Relaxed surfaces of SiAsSe (Pnna)

Miller indices refer to the conventional cell with roughly a = 12.4 Å, b = 9.8 Å, c = 4.9 Å. A slab's termination, or an adsorbate's site, needn't be the most stable one. Unless it was free, the lattice is the bulk crystal's, which may come from another functional.

A (100) slab (8 As, 8 Se and 8 Si atoms), relaxed in r2SCAN+rVV10:
24
Lattice="4.8634 0 0 0 9.7956 0 0 0 23.1098" pbc="T T F"
Se 0.293 0.948 6.777
Se 2.139 3.95 6.777
As 4.526 6.474 7.04
As 2.769 8.219 7.04
Si 1.216 2.449 8.214
Si 3.868 0.002 8.416
Si 3.427 4.896 8.416
Si 1.216 7.347 8.619
As 2.766 1.576 9.799
As 4.529 3.322 9.799
Se 2.143 5.849 10.054
Se 0.288 8.844 10.054
Se 4.575 0.951 13.056
Se 2.72 3.947 13.056
As 0.334 6.474 13.311
As 2.097 8.22 13.311
Si 3.648 2.449 14.491
Si 1.436 4.9 14.694
Si 0.996 9.794 14.694
Si 3.648 7.347 14.896
As 2.095 1.576 16.07
As 0.337 3.322 16.07
Se 2.725 5.846 16.332
Se 4.57 8.848 16.332

A (100) slab (16 As, 16 Se and 16 Si atoms), relaxed in r2SCAN+rVV10 with the first 24 atoms held:
48
Lattice="4.8634 0 0 0 9.7956 0 0 0 35.1077" pbc="T T F"
Se 4.565 0.958 12.949
Se 2.73 3.94 12.949
As 0.339 6.47 13.163
As 2.092 8.223 13.163
Si 3.648 2.449 14.386
Si 1.005 0 14.554
Si 1.427 4.898 14.554
Si 3.648 7.347 14.723
As 2.092 1.573 15.945
As 0.339 3.325 15.945
Se 2.73 5.855 16.16
Se 4.565 8.838 16.16
Se 0.299 0.958 18.948
Se 2.133 3.94 18.948
As 4.524 6.47 19.162
As 2.771 8.223 19.162
Si 1.216 2.449 20.385
Si 3.858 0 20.553
Si 3.437 4.898 20.553
Si 1.216 7.347 20.722
As 2.771 1.573 21.944
As 4.524 3.325 21.944
Se 2.133 5.855 22.159
Se 0.299 8.838 22.159
Se 0.29 0.948 6.659
Se 2.142 3.949 6.659
As 4.526 6.474 6.92
As 2.769 8.22 6.92
Si 1.216 2.449 8.095
Si 3.867 0.002 8.298
Si 3.428 4.895 8.298
Si 1.216 7.347 8.499
As 2.765 1.576 9.681
As 4.53 3.322 9.681
Se 2.145 5.85 9.936
Se 0.287 8.843 9.936
Se 4.576 0.952 25.172
Se 2.719 3.946 25.172
As 0.333 6.474 25.427
As 2.099 8.219 25.427
Si 3.648 2.449 26.609
Si 1.435 4.9 26.809
Si 0.997 9.793 26.809
Si 3.648 7.347 27.013
As 2.095 1.576 28.187
As 0.337 3.322 28.187
Se 2.721 5.846 28.449
Se 4.574 8.847 28.449
